Relaxed point defects in Ag2BaSiSe4 (I-42m)

Each is one defect in a periodic cell, named by the atoms that it adds and removes. Nearby atoms may have rearranged, and its site needn't be the most stable one. Unless it was free, the lattice is the bulk crystal's, which may come from another functional.

One Se vacancy (Ag12Ba6Se23Si6, charge +2), loosely relaxed in r2SCAN+rVV10:
47
Lattice="-7.0729 0 8.2224 -7.0729 0 -8.2224 -3.5364 -10.6093 -4.1112" pbc="T T T"
Se -9.305 -4.901 -7.015
Se -11.934 -9.255 -6.927
Ag -7.157 -3.645 -6.109
Ag -10.55 -7.026 -5.912
Ag -6.933 -10.535 -5.84
Se -8.375 -1.306 -5.531
Se -8.348 -8.374 -5.399
Se -12.772 -5.801 -5.264
Se -5.671 -5.689 -5.269
Si -14.173 -7.147 -4.075
Si -7.05 -7.046 -4.07
Ba -10.599 -3.528 -4.119
Ba -10.488 -10.543 -4.04
Si -7.425 -0.313 -3.821
Se -5.679 -1.214 -2.873
Se -5.711 -8.435 -2.822
Ag -3.728 -6.801 -2.772
Se -15.5 -5.83 -2.76
Se -8.415 -5.75 -2.81
Se -12.928 -8.508 -2.739
Ag -14.183 -3.545 -2.213
Ag -7.108 -3.506 -2.046
Ag -10.666 -7.111 -1.935
Ag -10.67 -0.031 -1.711
Se -11.938 -4.85 -1.324
Se -4.903 -4.787 -1.347
Se -9.205 -9.226 -1.223
Se -9.238 -2.164 -1.151
Se -2.187 -2.181 -1.247
Ba -14.092 -7.018 0.043
Ba -7.043 -6.993 0.007
Si -10.635 -3.557 0.018
Si -3.562 -3.523 -0.024
Se -11.919 -9.271 1.212
Se -9.303 -4.884 1.292
Se -12.028 -2.234 1.269
Se -4.875 -2.247 1.308
Ag -10.38 -0.264 1.338
Ag -3.605 -0.027 1.924
Ag -10.653 -7.087 2.013
Ag -7.062 -3.637 2.133
Se -8.401 -8.39 2.774
Se -8.305 -1.355 2.787
Ba -10.58 -10.577 3.997
Ba -10.539 -3.409 4.084
Si -7.022 -0.003 4.08
Se -5.714 -1.357 5.361

One Se vacancy (Ag12Ba6Se23Si6, charge +1, atomic moments summing to 0.5 μB), relaxed in r2SCAN+rVV10:
47
Lattice="-7.0729 0 8.2224 -7.0729 0 -8.2224 -3.5364 -10.6093 -4.1112" pbc="T T T"
Si -10.613 -10.545 -8.289
Ba -7.023 -7.048 -8.166
Se -11.959 -9.272 -6.965
Se -9.324 -4.933 -6.983
Ag -10.641 -7.119 -6.224
Ag -7.212 -3.598 -5.974
Se -8.385 -1.295 -5.467
Se -8.352 -8.375 -5.402
Se -5.704 -5.678 -5.269
Se -12.779 -5.771 -5.211
Ba -10.497 -10.569 -4.122
Si -14.174 -7.134 -4.054
Si -7.074 -7.055 -4.066
Ba -10.586 -3.505 -4.1
Se -5.714 -1.254 -2.914
Se -5.738 -8.431 -2.804
Ag -3.73 -6.836 -2.794
Se -8.419 -5.746 -2.791
Se -12.902 -8.509 -2.749
Se -15.513 -5.846 -2.726
Ag -14.174 -3.544 -2.154
Ag -7.084 -3.486 -2.171
Ag -10.655 -7.101 -1.924
Ag -3.516 -0.014 -1.946
Ag -10.608 -0.031 -1.75
Se -4.897 -4.794 -1.355
Se -11.948 -4.855 -1.292
Se -9.21 -9.231 -1.223
Se -9.226 -2.194 -1.169
Se -2.164 -2.202 -1.212
Si -10.557 -10.606 -0.009
Ba -7.025 -6.995 0.034
Si -10.621 -3.557 0.034
Si -3.557 -3.545 -0.015
Se -11.927 -9.293 1.255
Se -9.313 -4.895 1.32
Se -4.888 -2.261 1.296
Se -12.006 -2.237 1.293
Ag -10.411 -0.236 1.385
Ag -3.587 -0.076 2.02
Ag -10.662 -7.107 2.184
Ag -7.08 -3.638 2.221
Se -8.391 -8.403 2.799
Se -8.299 -1.342 2.789
Ba -10.619 -10.603 4.067
Ba -10.544 -3.389 4.117
Se -5.709 -1.338 5.393

One Ag vacancy (Ag11Ba6Se24Si6, charge -1), relaxed in r2SCAN+rVV10:
47
Lattice="-7.0729 0 8.2224 -7.0729 0 -8.2224 -3.5364 -10.6093 -4.1112" pbc="T T T"
Ba -10.598 -10.563 -12.305
Se -9.303 -9.223 -9.523
Si -10.564 -10.604 -8.258
Ba -7.115 -7.058 -8.241
Se -11.926 -9.3 -6.96
Se -9.307 -4.867 -6.962
Ag -14.158 -10.607 -6.201
Ag -10.627 -7.093 -6.168
Ag -7.086 -3.563 -6.188
Se -8.397 -8.399 -5.402
Se -5.738 -5.752 -5.367
Se -12.793 -5.723 -5.36
Se -8.377 -1.345 -5.39
Ba -10.61 -10.581 -4.112
Si -7.056 -7.105 -4.087
Si -14.166 -7.032 -4.087
Ba -3.543 -3.571 -4.081
Ba -10.579 -3.523 -4.11
Se -12.825 -8.407 -2.855
Se -5.678 -8.36 -2.807
Se -15.545 -5.796 -2.792
Se -8.403 -5.757 -2.836
Se -5.752 -1.343 -2.828
Ag -7.02 -10.55 -2.294
Ag -14.185 -3.615 -2.267
Ag -10.616 -7.1 -2.078
Ag -3.556 -0.031 -2.041
Ag -14.215 -10.606 -1.872
Ag -7.044 -3.578 -1.871
Se -11.923 -4.872 -1.293
Se -4.828 -4.899 -1.314
Se -9.258 -9.284 -1.232
Se -9.254 -2.201 -1.249
Se -2.174 -2.2 -1.233
Si -10.621 -10.604 0.008
Ba -7.015 -7.063 -0.016
Si -10.61 -3.547 -0.003
Si -3.573 -3.536 -0.029
Se -11.953 -9.279 1.291
Se -9.262 -4.875 1.269
Se -11.933 -2.229 1.284
Se -4.839 -2.165 1.298
Ag -10.613 -7.077 2
Ag -7.061 -3.518 2.037
Se -8.378 -8.382 2.815
Se -8.423 -1.314 2.83
Se -5.766 -1.36 5.391

One Ba vacancy (Ag12Ba5Se24Si6, charge -2), relaxed in r2SCAN+rVV10:
47
Lattice="-7.0729 0 8.2224 -7.0729 0 -8.2224 -3.5364 -10.6093 -4.1112" pbc="T T T"
Se -9.24 -9.225 -9.338
Si -10.613 -10.607 -8.195
Se -9.292 -4.88 -6.975
Se -11.977 -9.318 -6.884
Ag -10.615 -7.115 -6.227
Ag -7.115 -3.487 -6.221
Ag -7.012 -10.585 -6.146
Se -8.383 -8.377 -5.371
Se -12.78 -5.712 -5.372
Se -5.75 -5.698 -5.337
Se -8.388 -1.322 -5.349
Si -14.16 -7.071 -4.165
Ba -10.592 -10.586 -4.113
Si -7.048 -7.073 -4.062
Ba -10.584 -3.49 -4.117
Se -12.825 -8.401 -2.875
Se -5.704 -8.431 -2.868
Se -15.445 -5.723 -2.846
Se -8.41 -5.726 -2.816
Se -5.721 -1.328 -2.803
Ag -14.269 -10.575 -2.142
Ag -3.487 -7.153 -2.133
Ag -14.144 -3.49 -2.055
Ag -7.062 -3.532 -2.052
Ag -10.629 -7.094 -2.047
Ag -10.726 -0.043 -1.994
Se -9.236 -9.286 -1.299
Se -4.839 -4.904 -1.307
Se -11.92 -4.85 -1.283
Se -9.261 -2.197 -1.206
Se -2.148 -2.161 -1.217
Si -3.516 -3.526 -0.065
Si -10.616 -10.607 -0.043
Ba -7.051 -7.102 -0.002
Ba -14.117 -7.043 0.006
Si -10.62 -3.529 0.051
Se -11.951 -9.267 1.192
Se -4.864 -2.227 1.243
Se -9.29 -4.927 1.271
Se -11.96 -2.209 1.287
Ag -7.109 -3.527 2.013
Ag -3.478 -0.038 1.953
Ag -10.679 -7.144 2.114
Se -8.429 -8.405 2.838
Se -8.428 -1.294 2.756
Ba -10.582 -3.502 4.12
Se -5.743 -1.365 5.272

One Si vacancy (Ag12Ba6Se24Si5, charge -4), relaxed in r2SCAN+rVV10:
47
Lattice="-7.0729 0 8.2224 -7.0729 0 -8.2224 -3.5364 -10.6093 -4.1112" pbc="T T T"
Ba -10.618 -10.594 -11.907
Ag -10.479 -7.197 -9.75
Se -9.176 -9.307 -9.251
Se -12.038 -9.266 -7.068
Se -9.326 -4.975 -6.941
Ag -10.72 -7.16 -6.645
Ag -14.152 -10.511 -6.388
Ag -7.174 -3.472 -5.964
Se -8.334 -8.369 -5.44
Se -5.739 -5.696 -5.353
Se -12.868 -5.644 -5.397
Se -8.475 -1.389 -5.25
Ba -10.615 -10.591 -4.502
Ba -10.596 -3.472 -4.187
Si -7.062 -7.077 -4.1
Si -14.163 -6.985 -4.116
Ba -3.551 -3.444 -4.046
Se -12.741 -8.347 -2.955
Se -5.684 -1.404 -2.971
Se -5.785 -8.378 -2.765
Se -15.451 -5.662 -2.813
Se -8.372 -5.708 -2.812
Ag -10.567 -7.055 -2.309
Ag -6.996 -3.472 -2.276
Ag -3.597 -0.117 -2.222
Ag -14.087 -3.524 -2.059
Ag -14.168 -10.507 -1.88
Se -9.27 -9.294 -1.322
Se -4.791 -4.98 -1.338
Se -11.923 -4.886 -1.289
Se -9.326 -2.229 -1.314
Se -2.098 -2.238 -1.141
Ba -14.152 -7.129 -0.066
Si -10.613 -10.583 -0.018
Si -3.537 -3.602 -0.018
Si -10.623 -3.536 -0.01
Ba -7.059 -7.131 0.079
Se -4.953 -2.251 1.144
Se -11.942 -9.319 1.328
Se -9.308 -4.89 1.26
Se -11.904 -2.236 1.325
Ag -7.151 -3.506 1.952
Ag -10.673 -7.088 2.215
Ag -3.511 -0.121 2.23
Se -8.394 -1.265 2.758
Se -8.5 -8.357 2.955
Se -5.75 -1.28 5.407

One Si vacancy (Ag12Ba6Se24Si5, charge -3, atomic moments summing to 0.7 μB), relaxed in r2SCAN+rVV10:
47
Lattice="-7.0729 0 8.2224 -7.0729 0 -8.2224 -3.5364 -10.6093 -4.1112" pbc="T T T"
Ag -10.523 -7.228 -9.737
Se -9.184 -9.402 -9.18
Ba -7.112 -0.037 -7.853
Se -12.073 -9.241 -7.018
Se -9.366 -4.99 -6.975
Ag -10.709 -7.16 -6.764
Ag -14.188 -10.556 -6.397
Ag -7.155 -3.531 -5.744
Se -8.305 -8.388 -5.394
Se -5.71 -5.705 -5.348
Se -12.926 -5.642 -5.325
Se -8.472 -1.42 -5.267
Ba -10.647 -10.547 -4.451
Ba -10.623 -3.49 -4.203
Si -7.031 -7.077 -4.073
Si -14.208 -7.039 -4.088
Se -5.625 -1.219 -3.069
Se -12.755 -8.353 -2.915
Se -8.349 -5.697 -2.812
Se -5.746 -8.382 -2.725
Se -15.549 -5.791 -2.739
Ag -6.971 -3.378 -2.578
Ag -10.55 -7.063 -2.173
Ag -3.513 -0.108 -2.095
Ag -14.193 -10.494 -2.017
Ag -14.142 -3.628 -2.04
Se -4.855 -4.878 -1.419
Se -9.277 -2.226 -1.378
Se -9.243 -9.294 -1.301
Se -11.918 -4.877 -1.297
Se -2.1 -2.25 -1.15
Si -10.599 -10.582 -0.005
Ba -14.123 -7.144 -0.008
Si -3.574 -3.589 -0.039
Si -10.593 -3.507 -0.049
Ba -7.074 -7.099 0.095
Se -4.973 -2.234 1.125
Se -9.279 -4.853 1.229
Se -11.901 -9.292 1.341
Se -11.881 -2.215 1.285
Ag -10.617 -7.036 2.061
Ag -7.145 -3.47 2.132
Ag -3.506 -0.134 2.215
Se -8.393 -1.226 2.749
Se -8.526 -8.402 2.968
Ba -10.558 -3.427 4.116
Se -5.783 -1.33 5.411

One interstitial Ag atom (Ag13Ba6Se24Si6, charge +1), relaxed in r2SCAN+rVV10:
49
Lattice="-7.0729 0 8.2224 -7.0729 0 -8.2224 -3.5364 -10.6093 -4.1112" pbc="T T T"
Se -9.253 -9.235 -9.489
Si -10.583 -10.576 -8.236
Se -9.22 -4.839 -7.004
Se -11.96 -9.272 -6.941
Ag -10.637 -7.016 -6.699
Ag -7.08 -10.575 -5.802
Ag -7.114 -3.512 -5.712
Ag -14.157 -10.585 -5.379
Se -8.422 -8.35 -5.441
Se -12.758 -5.715 -5.376
Se -5.711 -5.709 -5.392
Se -8.436 -1.251 -5.415
Ba -10.578 -10.604 -4.127
Si -14.109 -7.043 -4.107
Si -7.072 -7.037 -4.15
Ba -10.581 -3.607 -4.124
Ag -7.106 -10.548 -2.867
Se -5.728 -8.356 -2.865
Se -5.722 -1.312 -2.864
Se -12.747 -8.385 -2.846
Se -15.448 -5.739 -2.818
Se -8.406 -5.738 -2.83
Ag -7.102 -3.506 -2.611
Ag -14.161 -10.554 -2.462
Ag -14.151 -3.489 -2.544
Ag -10.612 -7.018 -1.568
Ag -3.537 -7.022 -1.564
Se -9.193 -9.242 -1.264
Se -11.963 -4.792 -1.284
Se -4.836 -4.779 -1.347
Se -9.253 -2.191 -1.258
Se -2.127 -2.153 -1.297
Si -10.587 -10.575 -0.018
Ag -7.04 -10.534 -0.006
Ba -14.111 -7.041 -0.014
Ba -7.045 -6.881 -0.014
Si -10.623 -3.495 0.014
Si -3.484 -3.494 -0.039
Se -11.908 -9.266 1.281
Se -9.271 -4.825 1.284
Se -11.949 -2.169 1.317
Se -4.82 -2.2 1.276
Ag -10.639 -7.021 1.535
Ag -7.085 -3.531 2.57
Se -8.365 -8.333 2.791
Se -8.365 -1.279 2.795
Ba -10.583 -10.533 4.102
Ba -10.577 -3.505 4.096
Se -5.657 -1.284 5.353

Se in place of one Ba atom (Ag12Ba5Se25Si6, charge +2), loosely relaxed in r2SCAN+rVV10:
48
Lattice="-7.0729 0 8.2224 -7.0729 0 -8.2224 -3.5364 -10.6093 -4.1112" pbc="T T T"
Se -9.305 -9.233 -9.669
Se -11.988 -9.328 -7.128
Se -9.295 -4.842 -6.901
Ag -7.02 -3.619 -6.367
Ag -14.154 -10.588 -6.263
Se -8.166 -1.105 -6.091
Ag -10.644 -7.079 -5.947
Se -8.446 -8.416 -5.464
Se -5.702 -5.76 -5.353
Se -12.915 -5.931 -5.332
Si -7.159 -0.052 -4.302
Si -7.152 -7.049 -4.157
Ba -10.646 -3.53 -4.122
Si -14.205 -7.178 -3.91
Se -17.147 -10.115 -3.527
Se -5.774 -8.403 -2.982
Se -5.798 -1.335 -3.044
Se -8.457 -5.71 -2.865
Se -12.818 -8.512 -2.696
Se -15.493 -5.759 -2.676
Ag -3.541 -0.013 -2.254
Ag -7.078 -10.539 -2.217
Ag -10.619 -7.088 -2.12
Ag -3.77 -6.855 -2.113
Ag -7.136 -3.497 -2.074
Ag -14.188 -3.448 -2.052
Se -9.269 -9.286 -1.364
Se -11.955 -4.893 -1.32
Se -4.941 -4.708 -1.171
Se -9.304 -2.235 -1.235
Se -2.164 -2.061 -1.177
Ba -7.084 -7.076 -0.084
Ba -7.1 -0.05 -0.071
Si -10.588 -3.641 0.019
Si -3.497 -3.417 0.039
Ba -14.072 -7.039 0.06
Se -11.896 -9.308 1.262
Se -9.227 -4.98 1.267
Se -11.92 -2.309 1.268
Se -4.85 -2.162 1.395
Ag -10.583 -7.131 1.816
Ag -7.045 -3.633 2.273
Ag -10.61 -0.17 2.35
Se -8.331 -1.392 2.81
Se -8.535 -8.591 3.136
Si -7.035 -0.023 4.104
Ba -10.551 -3.549 4.16
Se -5.691 -1.33 5.354

Se in place of one Ba atom (Ag12Ba5Se25Si6, charge -4), loosely relaxed in r2SCAN+rVV10:
48
Lattice="-7.0729 0 8.2224 -7.0729 0 -8.2224 -3.5364 -10.6093 -4.1112" pbc="T T T"
Se -9.216 -9.097 -8.848
Se -9.234 -4.869 -6.976
Se -12.104 -9.339 -6.756
Ag -10.497 -7.218 -6.581
Ag -7.103 -3.425 -5.796
Ag -6.544 -10.39 -5.511
Se -12.672 -5.682 -5.427
Se -8.282 -8.376 -5.275
Se -5.752 -5.688 -5.248
Se -8.47 -1.317 -5.122
Ba -10.591 -10.593 -4.166
Si -14.091 -7.015 -4.249
Ba -10.62 -3.539 -4.149
Si -7.13 0 -3.863
Si -6.925 -7.139 -3.824
Se -5.043 -8.809 -3.334
Se -12.955 -8.492 -2.929
Se -15.391 -5.791 -2.834
Se -8.502 -5.645 -2.831
Ag -15.119 -10.201 -2.697
Se -5.697 -1.371 -2.722
Ag -7.434 -3.307 -2.578
Ag -14.087 -3.501 -2.33
Ag -10.716 -7.148 -2.004
Ag -3.58 -7.212 -1.719
Se -9.149 -9.288 -1.472
Se -4.817 -4.925 -1.407
Se -2.151 -2.265 -1.359
Se -11.911 -4.833 -1.265
Se -9.534 -1.996 -1.25
Ag -11.618 -0.158 -1.276
Ba -6.971 -7.045 -0.234
Si -3.483 -3.591 -0.124
Ba -14.017 -6.982 0.086
Si -10.559 -3.536 0.081
Se -13.921 -0.033 0.174
Se -11.899 -9.23 0.948
Se -9.16 -4.956 1.154
Se -4.794 -2.246 1.175
Se -11.871 -2.374 1.483
Ag -3.295 -0.022 1.538
Ag -7.096 -3.511 2.144
Se -8.31 -8.107 2.484
Se -8.469 -1.25 2.591
Ag -10.817 -7.426 2.671
Si -7.065 -0.001 3.851
Ba -10.477 -3.596 4.086
Se -5.728 -1.432 4.955

Se in place of one Ba atom (Ag12Ba5Se25Si6, charge +3, atomic moments summing to 0.7 μB), loosely relaxed in r2SCAN+rVV10:
48
Lattice="-7.0729 0 8.2224 -7.0729 0 -8.2224 -3.5364 -10.6093 -4.1112" pbc="T T T"
Se -9.285 -9.26 -9.725
Ba -7.011 -7.029 -8.132
Se -11.982 -9.342 -7.175
Se -9.281 -4.811 -6.907
Ag -7.006 -3.587 -6.388
Ag -14.132 -10.6 -6.244
Se -8.171 -1.11 -6.147
Ag -10.638 -7.076 -5.995
Se -8.456 -8.43 -5.476
Se -12.908 -5.941 -5.316
Se -5.733 -5.733 -5.33
Si -7.167 -0.069 -4.351
Si -7.189 -7.057 -4.161
Ba -10.664 -3.529 -4.119
Si -14.189 -7.176 -3.884
Se -17.103 -10.101 -3.601
Se -5.805 -1.353 -3.073
Se -5.766 -8.403 -3.011
Se -8.482 -5.718 -2.859
Se -12.806 -8.499 -2.651
Se -15.485 -5.766 -2.635
Ag -3.565 -0.032 -2.594
Ag -7.077 -10.532 -2.224
Ag -3.749 -6.883 -2.169
Ag -10.616 -7.077 -2.034
Ag -7.141 -3.53 -1.987
Ag -14.185 -3.42 -1.902
Se -9.279 -9.301 -1.35
Se -11.975 -4.864 -1.286
Se -4.931 -4.74 -1.183
Se -9.306 -2.231 -1.214
Se -2.203 -2.043 -1.224
Ba -7.075 -7.087 -0.088
Ba -7.108 -0.026 -0.088
Si -3.505 -3.414 0.019
Si -10.587 -3.624 0.054
Se -11.909 -9.331 1.297
Se -9.225 -4.994 1.272
Se -11.873 -2.297 1.366
Se -4.869 -2.154 1.368
Ag -10.625 -7.121 1.845
Ag -7.029 -3.641 2.142
Ag -10.587 -0.098 2.608
Se -8.339 -1.392 2.804
Se -8.512 -8.586 3.123
Si -7.039 -0.034 4.118
Ba -10.533 -3.596 4.17
Se -5.695 -1.329 5.379

Se in place of one Ba atom (Ag12Ba5Se25Si6, charge +1, atomic moments summing to 0.7 μB), loosely relaxed in r2SCAN+rVV10:
48
Lattice="-7.0729 0 8.2224 -7.0729 0 -8.2224 -3.5364 -10.6093 -4.1112" pbc="T T T"
Se -9.279 -9.259 -9.625
Se -11.988 -9.328 -7.107
Se -9.33 -4.873 -6.956
Ag -7.078 -3.603 -6.406
Ag -14.171 -10.572 -6.253
Ag -10.652 -7.092 -6.018
Se -8.178 -1.117 -6.017
Se -8.443 -8.408 -5.458
Se -12.928 -5.937 -5.371
Se -5.732 -5.718 -5.354
Si -7.152 -0.063 -4.269
Si -7.153 -7.035 -4.152
Ba -10.666 -3.533 -4.151
Si -14.2 -7.171 -3.933
Se -17.116 -10.089 -3.523
Se -5.796 -1.336 -2.992
Se -5.801 -8.372 -2.948
Se -8.486 -5.696 -2.89
Se -12.817 -8.499 -2.728
Se -15.457 -5.751 -2.684
Ag -3.544 -0.008 -2.267
Ag -7.085 -10.567 -2.197
Ag -3.693 -6.898 -2.238
Ag -10.624 -7.089 -2.051
Ag -7.145 -3.513 -2.036
Ag -14.162 -3.43 -1.883
Se -9.27 -9.287 -1.308
Se -11.945 -4.879 -1.296
Se -4.939 -4.762 -1.25
Se -9.3 -2.211 -1.236
Se -2.184 -2.076 -1.185
Ba -7.079 -7.08 -0.123
Si -10.577 -3.618 0.029
Si -3.531 -3.458 -0.018
Ba -7.096 -0.027 -0.043
Ba -14.052 -7.048 0.058
Se -9.206 -4.978 1.245
Se -11.891 -9.308 1.313
Se -11.88 -2.345 1.346
Se -4.872 -2.193 1.332
Ag -10.612 -7.092 1.912
Ag -7.033 -3.612 2.105
Ag -10.586 -0.152 2.27
Se -8.335 -1.385 2.848
Se -8.561 -8.577 3.12
Si -7.037 -0.02 4.139
Ba -10.528 -3.553 4.159
Se -5.679 -1.348 5.354

Se in place of one Ba atom (Ag12Ba5Se25Si6, charge -3, atomic moments summing to 0.7 μB), relaxed in r2SCAN+rVV10:
48
Lattice="-7.0729 0 8.2224 -7.0729 0 -8.2224 -3.5364 -10.6093 -4.1112" pbc="T T T"
Se -9.357 -9.124 -9.215
Si -10.738 -10.604 -8.154
Se -9.29 -4.867 -7.086
Se -12.122 -9.35 -6.859
Ag -10.617 -7.169 -6.297
Ag -7.137 -3.455 -5.859
Se -8.389 -8.422 -5.48
Se -5.778 -5.723 -5.454
Se -12.722 -5.678 -5.444
Se -8.507 -1.275 -5.378
Ag -5.546 -10.343 -4.961
Si -14.098 -6.984 -4.195
Si -7.151 -7.016 -4.223
Ba -10.595 -3.554 -4.199
Se -12.956 -8.515 -2.955
Ag -14.984 -10.342 -2.87
Se -5.786 -8.375 -2.937
Se -5.728 -1.309 -2.909
Se -8.434 -5.713 -2.839
Se -15.226 -5.622 -2.766
Ag -7.218 -3.407 -2.675
Ag -10.837 -7.022 -2.022
Ag -3.288 -6.869 -1.796
Ag -13.971 -2.94 -1.747
Se -9.295 -9.162 -1.555
Ag -11.297 -0.094 -1.581
Se -2.409 -2.236 -1.523
Se -4.969 -4.922 -1.391
Se -11.982 -4.741 -1.281
Se -9.428 -2.096 -1.327
Si -10.654 -10.504 -0.259
Si -3.589 -3.591 -0.159
Se -13.593 -0.685 -0.166
Ba -7.039 -7.098 -0.088
Ba -7.112 -0.028 -0.112
Ba -14.048 -7.098 -0.002
Si -10.527 -3.545 0.037
Se -11.684 -9.056 1.117
Se -9.198 -4.991 1.142
Se -4.907 -2.286 1.166
Se -11.735 -2.419 1.582
Ag -3.593 -0.039 1.648
Ag -7.261 -3.375 1.922
Se -8.457 -8.043 2.639
Se -8.583 -1.154 2.67
Ba -10.465 -3.778 4.087
Ag -10.479 -8.632 4.169
Se -5.624 -1.325 4.737

Ag in place of one Se atom (Ag13Ba6Se23Si6, charge -1), relaxed in r2SCAN+rVV10:
48
Lattice="-7.0729 0 8.2224 -7.0729 0 -8.2224 -3.5364 -10.6093 -4.1112" pbc="T T T"
Ag -9.038 -9.263 -9.215
Ba -7.147 -0.047 -8.07
Ag -7.382 -10.346 -7.139
Ag -10.354 -7.309 -7.089
Se -9.281 -4.926 -7.054
Se -12.007 -9.311 -7.011
Ag -7.004 -3.546 -6.208
Ag -14.189 -10.57 -6.148
Se -8.306 -8.393 -5.411
Se -12.779 -5.869 -5.377
Se -8.698 -1.566 -5.424
Se -5.671 -5.694 -5.244
Si -7.287 -0.09 -4.377
Ba -10.534 -10.572 -4.175
Si -14.138 -7.104 -4.053
Si -7.025 -7.097 -4.07
Ba -10.704 -3.649 -4.107
Ba -3.52 -3.408 -4.066
Se -12.683 -8.391 -2.865
Se -5.963 -1.382 -2.934
Se -8.411 -5.784 -2.802
Se -5.692 -8.403 -2.735
Se -15.457 -5.81 -2.707
Ag -10.676 -6.905 -2.099
Ag -7.165 -3.578 -2.109
Ag -3.489 -7.095 -1.862
Ag -14.316 -3.489 -1.909
Ag -13.829 -10.485 -1.619
Se -4.894 -4.832 -1.348
Se -2.312 -2.071 -1.281
Se -9.29 -9.212 -1.211
Se -11.978 -4.694 -1.221
Se -9.259 -2.146 -1.215
Si -3.559 -3.522 -0.054
Ba -7.105 -7.054 0.058
Ba -13.882 -6.994 0.062
Si -10.632 -3.4 0.085
Se -9.341 -4.838 1.309
Se -4.925 -2.273 1.265
Se -11.875 -9.367 1.408
Se -11.899 -2.042 1.403
Ag -10.627 -7.099 2.041
Ag -7.033 -3.74 2.029
Ag -3.666 -0.007 2.169
Se -8.189 -1.411 2.817
Se -8.457 -8.429 2.968
Si -6.998 -0.021 4.169
Se -5.699 -1.367 5.448

Ag in place of one Se atom (Ag13Ba6Se23Si6, charge -3), relaxed in r2SCAN+rVV10:
48
Lattice="-7.0729 0 8.2224 -7.0729 0 -8.2224 -3.5364 -10.6093 -4.1112" pbc="T T T"
Ag -9.145 -9.189 -9.23
Ba -7.078 -0.01 -8
Ag -7.468 -10.314 -7.179
Ag -10.224 -7.401 -7.245
Se -12.005 -9.435 -6.976
Se -9.249 -4.788 -7.023
Ag -7.054 -3.46 -6.226
Ag -14.147 -10.559 -5.993
Se -8.379 -8.4 -5.46
Se -12.645 -5.898 -5.502
Se -8.742 -1.539 -5.361
Se -5.728 -5.688 -5.31
Si -7.209 -0.185 -4.333
Ba -10.56 -10.586 -4.216
Si -14.057 -7.056 -4.142
Si -7.053 -7.118 -4.141
Ba -10.671 -3.671 -4.102
Ba -3.57 -3.358 -4.081
Se -12.73 -8.403 -2.883
Se -15.349 -5.632 -2.901
Se -5.675 -8.374 -2.84
Se -8.438 -5.855 -2.821
Se -6.008 -1.535 -2.821
Ag -7.139 -10.564 -2.254
Ag -7.263 -3.675 -2.155
Ag -10.701 -6.994 -1.928
Ag -3.328 -6.949 -1.697
Ag -13.96 -10.519 -1.577
Se -4.844 -4.781 -1.367
Se -2.277 -2.003 -1.334
Se -9.239 -9.189 -1.239
Se -11.968 -4.761 -1.247
Se -9.311 -2.19 -1.163
Si -3.512 -3.445 -0.068
Si -10.516 -10.559 0.04
Ba -6.919 -7.097 -0.006
Ba -14.011 -7.001 -0.021
Si -10.63 -3.508 0.083
Se -9.253 -4.841 1.328
Se -4.918 -2.231 1.254
Se -11.811 -9.308 1.422
Se -11.899 -2.127 1.383
Ag -10.623 -7.019 1.904
Ag -7.013 -3.698 2.581
Se -8.176 -1.336 2.763
Se -8.424 -8.365 2.922
Se -5.638 -1.29 5.403
Ag -7.244 -3.319 5.675

Ag in place of one Se atom (Ag13Ba6Se23Si6, charge -2, atomic moments summing to 0.6 μB), relaxed in r2SCAN+rVV10:
48
Lattice="-7.0729 0 8.2224 -7.0729 0 -8.2224 -3.5364 -10.6093 -4.1112" pbc="T T T"
Ag -9.105 -9.234 -9.195
Ba -7.121 -0.032 -8.022
Ag -10.255 -7.407 -7.183
Ag -7.436 -10.319 -7.143
Se -12.025 -9.403 -6.98
Se -9.285 -4.867 -6.997
Ag -7.041 -3.511 -6.306
Ag -14.208 -10.585 -6.159
Se -12.717 -5.881 -5.453
Se -8.349 -8.403 -5.404
Se -8.732 -1.584 -5.372
Se -5.701 -5.684 -5.274
Si -7.263 -0.161 -4.346
Ba -10.574 -10.581 -4.179
Si -14.112 -7.059 -4.109
Si -7.037 -7.099 -4.094
Ba -10.721 -3.668 -4.088
Ba -3.532 -3.391 -4.049
Se -12.719 -8.374 -2.873
Se -5.972 -1.455 -2.862
Se -5.661 -8.361 -2.773
Se -8.411 -5.797 -2.797
Se -15.419 -5.705 -2.829
Ag -10.658 -6.966 -2.089
Ag -7.134 -10.546 -2.021
Ag -7.193 -3.612 -2.018
Ag -14.293 -3.466 -1.957
Ag -3.412 -7.02 -1.725
Ag -13.885 -10.475 -1.584
Se -4.871 -4.809 -1.326
Se -2.291 -2.045 -1.272
Se -9.282 -9.227 -1.209
Se -11.972 -4.749 -1.214
Se -9.299 -2.173 -1.186
Ba -7.031 -7.095 0.039
Ba -13.973 -6.992 0.027
Si -3.535 -3.487 -0.031
Si -10.638 -3.456 0.095
Se -9.321 -4.857 1.329
Se -4.913 -2.226 1.27
Se -11.872 -9.356 1.418
Se -11.902 -2.091 1.411
Ag -7.004 -3.728 2.006
Ag -10.642 -7.092 2.058
Se -8.209 -1.399 2.808
Se -8.448 -8.406 2.953
Si -7.017 -0.014 4.171
Se -5.707 -1.362 5.444
